Relaxed structures from a DFT study of gaseous SnH3Cl; name: chlorotrihydridotin

They can include metastable forms and fragments. An ion may have rearranged or come apart. Learned potentials proposed many of the starting structures.

The neutral form of SnH3Cl (1 Cl, 3 H and 1 Sn atoms, singlet), relaxed in ωB97X-D3(BJ):
5
pbc="F F F"
Sn 0.149 0.007 0.106
H 1.325 -0.939 -0.664
H 0.581 1.643 0.19
H -0.312 -0.624 1.609
Cl -1.743 -0.087 -1.242

The cation of SnH3Cl (1 Cl, 3 H and 1 Sn atoms, charge +1, doublet), relaxed in ωB97X-D3(BJ):
5
pbc="F F F"
Sn 0.224 -0.311 0.233
H 1.443 -1.072 -0.622
H 0.174 1.486 -0.129
H -0.425 -0.649 1.736
Cl -1.416 0.548 -1.219

The anion of SnH3Cl (1 Cl, 3 H and 1 Sn atoms, charge -1, doublet), relaxed in ωB97X-D3(BJ):
5
pbc="F F F"
Sn -0.108 -0.178 0.257
H 1.262 -0.693 -0.679
H 0.114 1.54 0.386
H 0.474 -0.668 1.909
Cl -1.742 -0.001 -1.874
